Relaxed structures: Fm-3m Au(111) on P4/mmm TaRu(111)

7 cells of Au(111) on 3 of TaRu(111), with [3-1-2] along [2-1-1]; the film is strained by +4.1% and −3.1% in the plane and −0.7% along its normal. The learned potential PET-MAD placed the film on the substrate, for up to three pairs of terminations. DFT then relaxed up to 6 Å on each side of the interface, with the rest of the substrate held and the rest of the film rigid, and the same atoms of each slab alone.

The interface (Au35Ru21Ta21), relaxed in r2SCAN+rVV10:
77
Lattice="6.4527 4.0048 0 -6.4527 4.0048 0 0 0 36" pbc="T T F"
Ta -4.3 4.483 6.523
Ta 0.002 4.483 6.523
Ta 4.304 4.483 6.523
Ru 0.001 1.792 7.323
Ru -2.15 5.797 7.323
Ru 2.152 5.797 7.323
Ta -2.15 3.134 7.955
Ta 2.152 3.134 7.955
Ta 0.001 7.139 7.955
Ru -4.3 4.47 9.057
Ru 0.002 4.47 9.057
Ru 4.304 4.47 9.057
Ta 0.001 1.85 9.924
Ta -2.15 5.855 9.924
Ta 2.152 5.855 9.924
Ru -2.152 3.186 10.775
Ru 2.15 3.186 10.775
Ru -0.001 7.191 10.775
Ta -4.302 4.621 11.752
Ta 0 4.621 11.752
Ta 4.302 4.621 11.752
Ru 0 2.041 12.659
Ru -2.151 6.046 12.659
Ru 2.151 6.046 12.659
Ta 2.163 3.465 13.52
Ta -0.006 7.48 13.541
Ta -2.159 3.469 13.553
Ru -4.284 4.889 14.494
Ru 0.009 4.859 14.484
Ru 4.271 4.918 14.499
Ta -0.008 2.157 15.383
Ta -2.114 6.2 15.374
Ta 2.116 6.221 15.402
Ru 2.152 3.531 16.14
Ru -0.016 7.597 16.141
Ru -2.137 3.575 16.202
Ta 0.031 4.737 17.349
Ta 4.184 4.89 17.349
Ta -4.225 4.931 17.377
Ru -0.067 2.049 17.826
Ru -1.982 6.287 17.82
Ru 2.023 6.42 17.835
Au 2.143 3.589 19.023
Au 4.863 4.07 19.911
Au -5.34 4.593 19.891
Au 0.215 5.891 19.859
Au -3.16 2.297 20.11
Au -0.502 3.228 20.127
Au -2.683 5.114 20.071
Au 0.996 2.299 22.303
Au 3.689 2.932 22.285
Au 1.845 5.116 22.252
Au 0.02 7.437 22.322
Au -1.752 1.71 22.397
Au -3.702 3.973 22.394
Au -0.936 4.681 22.41
Au -0.249 1.101 24.691
Au 2.516 1.673 24.691
Au -2.093 3.389 24.691
Au 0.672 3.961 24.691
Au 3.438 4.534 24.691
Au -1.171 6.25 24.691
Au 1.594 6.822 24.691
Au -3.287 2.199 27.045
Au -0.522 2.771 27.045
Au 2.244 3.343 27.045
Au 5.009 3.915 27.045
Au -5.131 4.487 27.045
Au -2.365 5.06 27.045
Au 0.4 5.632 27.045
Au -1.713 1.573 29.453
Au 1.052 2.145 29.453
Au 3.818 2.717 29.453
Au -3.557 3.861 29.453
Au -0.792 4.433 29.453
Au 1.974 5.006 29.453
Au 0.13 7.294 29.453

The strained slab of Fm-3m Au(111) alone (Au35), relaxed in r2SCAN+rVV10:
35
Lattice="6.4527 4.0048 0 -6.4527 4.0048 0 0 0 23.04" pbc="T T F"
Au -3.398 2.388 6.81
Au -0.633 2.961 6.81
Au 2.133 3.533 6.809
Au 4.899 4.104 6.81
Au -5.242 4.677 6.81
Au -2.476 5.25 6.81
Au 0.289 5.82 6.809
Au -1.825 1.752 9.187
Au 0.941 2.325 9.187
Au 3.706 2.897 9.187
Au -3.668 4.041 9.187
Au -0.903 4.613 9.187
Au 1.863 5.185 9.187
Au 0.019 7.474 9.187
Au -0.25 1.114 11.519
Au 2.516 1.686 11.519
Au -2.094 3.402 11.519
Au 0.672 3.974 11.519
Au 3.437 4.547 11.519
Au -1.172 6.263 11.519
Au 1.594 6.835 11.519
Au -3.288 2.212 13.873
Au -0.522 2.784 13.873
Au 2.243 3.356 13.873
Au 5.008 3.928 13.873
Au -5.131 4.5 13.873
Au -2.366 5.073 13.873
Au 0.399 5.645 13.873
Au -1.714 1.586 16.28
Au 1.051 2.158 16.28
Au 3.817 2.73 16.28
Au -3.558 3.874 16.28
Au -0.792 4.446 16.28
Au 1.973 5.019 16.28
Au 0.13 7.307 16.28

The interface (Au35Ru21Ta21), relaxed in r2SCAN+rVV10:
77
Lattice="6.4527 4.0048 0 -6.4527 4.0048 0 0 0 38.4" pbc="T T F"
Ru 0.002 1.841 7.587
Ru -2.148 5.846 7.587
Ru 2.153 5.846 7.587
Ta -2.145 3.251 8.183
Ta 2.157 3.251 8.183
Ta 0.006 7.255 8.183
Ru -4.299 4.55 9.265
Ru 0.003 4.55 9.265
Ru 4.304 4.55 9.265
Ta 0.003 1.936 9.999
Ta -2.148 5.941 9.999
Ta 2.154 5.941 9.999
Ru -2.149 3.281 10.933
Ru 2.153 3.281 10.933
Ru 0.002 7.286 10.933
Ta -4.3 4.667 11.896
Ta 0.002 4.667 11.896
Ta 4.304 4.667 11.896
Ru 0 2.041 12.766
Ru -2.151 6.046 12.766
Ru 2.151 6.046 12.766
Ta -2.151 3.466 13.674
Ta 2.151 3.466 13.674
Ta 0 7.47 13.674
Ru -4.306 4.702 14.495
Ru -0.015 4.917 14.623
Ru 4.323 4.99 14.656
Ta -2.339 6.31 15.414
Ta 2.205 6.261 15.538
Ta 0.16 2.278 15.579
Ru -0.006 7.508 16.251
Ru -2.132 3.739 16.408
Ru 2.168 3.844 16.486
Ta -4.501 5.135 17.354
Ta 0.009 5.059 17.394
Ta 4.558 5.155 17.352
Ru -2.122 6.455 17.978
Ru 2.171 6.408 18.091
Ru 0.015 2.726 18.436
Ta -2.373 4.084 19.037
Ta -0.014 7.738 18.98
Ta 2.369 3.841 19.087
Au -1.87 1.56 20.15
Au 1.606 1.49 20.432
Au -2 6.498 20.795
Au -0.159 3.96 20.949
Au 0.793 6.759 21.311
Au -3.042 3.678 21.572
Au 2.571 4.534 21.634
Au 0.539 0.606 23.438
Au -0.506 5.545 23.497
Au -1.409 2.713 23.57
Au 4.344 3.911 23.593
Au 1.279 3.361 23.658
Au -3.252 5.313 23.68
Au 2.257 6.288 23.76
Au -2.588 1.648 25.972
Au 0.178 2.22 25.972
Au 2.943 2.792 25.972
Au -4.431 3.936 25.972
Au -1.666 4.508 25.972
Au 1.099 5.08 25.972
Au -0.744 7.369 25.972
Au -1.017 1.03 28.326
Au 1.749 1.602 28.326
Au -2.86 3.318 28.326
Au -0.095 3.89 28.326
Au 2.671 4.462 28.326
Au -1.939 6.179 28.326
Au 0.827 6.751 28.326
Au 0.557 0.403 30.733
Au -1.287 2.692 30.733
Au 1.479 3.264 30.733
Au 4.244 3.836 30.733
Au -3.13 4.98 30.733
Au -0.365 5.552 30.733
Au 2.401 6.124 30.733
